Relaxed structures: Rh(111) on SrHfO3(001) (orthorhombic perovskite structure)

The metal film is strained to fit the substrate, and the learned potential PET-MAD placed it. DFT then relaxed the substrate's upper half and the film's two nearest planes, with the rest of the film rigid.

The substrate's slab alone (16 Hf, 48 O and 16 Sr atoms), relaxed in r2SCAN+rVV10:
80
Lattice="0 8.1393 0 -11.5621 0 0 0 0 29.928" pbc="T T F"
O -7.68 4.115 5.5
O -1.899 4.115 5.5
O -7.68 8.093 5.5
O -1.899 8.093 5.5
O -11.361 2.034 6.038
O -5.58 2.034 6.038
Sr -8.813 2.035 6.189
Sr -3.032 2.035 6.189
Sr -8.831 6.104 6.349
Sr -3.05 6.104 6.349
Hf -6.023 0.048 6.476
Hf -0.241 0.048 6.476
Hf -6.023 4.021 6.476
Hf -0.242 4.021 6.476
O -11.417 6.104 6.472
O -5.636 6.104 6.472
O -9.907 0.17 7.608
O -4.126 0.17 7.608
O -9.907 3.899 7.608
O -4.126 3.899 7.608
O -6.919 0.25 8.194
O -1.138 0.25 8.194
O -6.919 3.819 8.194
O -1.138 3.819 8.194
O -8.516 6.104 8.876
O -2.735 6.104 8.876
Sr -11.401 2.034 9.342
Sr -5.62 2.034 9.342
Hf -8.727 4.086 9.261
Hf -2.946 4.086 9.261
Sr -5.932 6.104 9.324
Sr -0.151 6.104 9.324
Hf -8.727 8.123 9.261
Hf -2.946 8.123 9.261
O -8.773 2.035 9.633
O -2.991 2.035 9.633
O -10.305 4.371 10.546
O -4.524 4.371 10.546
O -10.305 7.838 10.546
O -4.524 7.838 10.546
O -7.424 4.354 10.942
O -1.643 4.354 10.942
O -7.424 7.855 10.942
O -1.643 7.855 10.942
O -5.87 2.035 11.835
O -0.089 2.035 11.835
Sr -8.508 2.035 12.122
Sr -2.727 2.035 12.122
Sr -8.823 6.104 12.148
Sr -3.042 6.104 12.148
Hf -5.833 4.083 12.213
Hf -0.052 4.083 12.213
Hf -5.833 8.126 12.213
Hf -0.052 8.126 12.213
O -11.408 6.104 12.589
O -5.627 6.104 12.589
O -9.801 0.246 13.274
O -4.02 0.246 13.274
O -9.801 3.824 13.274
O -4.02 3.824 13.274
O -7.003 0.173 13.871
O -1.222 0.173 13.871
O -7.003 3.896 13.871
O -1.222 3.896 13.871
Hf -8.906 0.048 14.993
Hf -3.125 0.048 14.993
Hf -8.906 4.021 14.993
Hf -3.125 4.021 14.993
O -8.52 6.104 14.993
O -2.739 6.104 14.993
Sr -5.933 6.104 15.121
Sr -0.152 6.104 15.121
Sr -5.918 2.035 15.298
Sr -0.137 2.035 15.298
O -8.467 2.035 15.433
O -2.686 2.035 15.433
O -10.561 4.117 15.972
O -4.78 4.117 15.972
O -10.561 8.092 15.972
O -4.78 8.092 15.972

The strained film alone (60 Rh atoms), relaxed in r2SCAN+rVV10:
60
Lattice="0 8.1393 0 -11.5621 0 0 0 0 29.928" pbc="T T F"
Rh -10.828 0.106 18.334
Rh -6.203 0.649 18.334
Rh -1.578 1.192 18.334
Rh -8.515 1.734 18.334
Rh -3.89 2.277 18.334
Rh -10.828 2.819 18.334
Rh -6.203 3.362 18.334
Rh -1.578 3.905 18.334
Rh -8.515 4.447 18.334
Rh -3.89 4.99 18.334
Rh -10.828 5.532 18.334
Rh -6.203 6.075 18.334
Rh -1.578 6.618 18.334
Rh -8.515 7.16 18.334
Rh -3.89 7.703 18.334
Rh -7.744 0.386 20.485
Rh -3.119 0.929 20.485
Rh -10.057 1.472 20.485
Rh -5.432 2.014 20.485
Rh -0.807 2.557 20.485
Rh -7.744 3.1 20.485
Rh -3.119 3.642 20.485
Rh -10.057 4.185 20.485
Rh -5.432 4.727 20.485
Rh -0.807 5.27 20.485
Rh -7.744 5.813 20.485
Rh -3.119 6.355 20.485
Rh -10.057 6.898 20.485
Rh -5.432 7.44 20.485
Rh -0.807 7.983 20.485
Rh -9.281 0.129 22.625
Rh -4.657 0.672 22.625
Rh -0.032 1.214 22.625
Rh -6.969 1.757 22.625
Rh -2.344 2.3 22.625
Rh -9.281 2.842 22.625
Rh -4.657 3.385 22.625
Rh -0.032 3.927 22.625
Rh -6.969 4.47 22.625
Rh -2.344 5.013 22.625
Rh -9.281 5.555 22.625
Rh -4.657 6.098 22.625
Rh -0.032 6.641 22.625
Rh -6.969 7.183 22.625
Rh -2.344 7.726 22.625
Rh -6.198 0.491 24.812
Rh -1.573 1.033 24.812
Rh -8.511 1.576 24.812
Rh -3.886 2.119 24.812
Rh -10.823 2.661 24.812
Rh -6.198 3.204 24.812
Rh -1.573 3.747 24.812
Rh -8.511 4.289 24.812
Rh -3.886 4.832 24.812
Rh -10.823 5.374 24.812
Rh -6.198 5.917 24.812
Rh -1.573 6.46 24.812
Rh -8.511 7.002 24.812
Rh -3.886 7.545 24.812
Rh -10.823 8.088 24.812
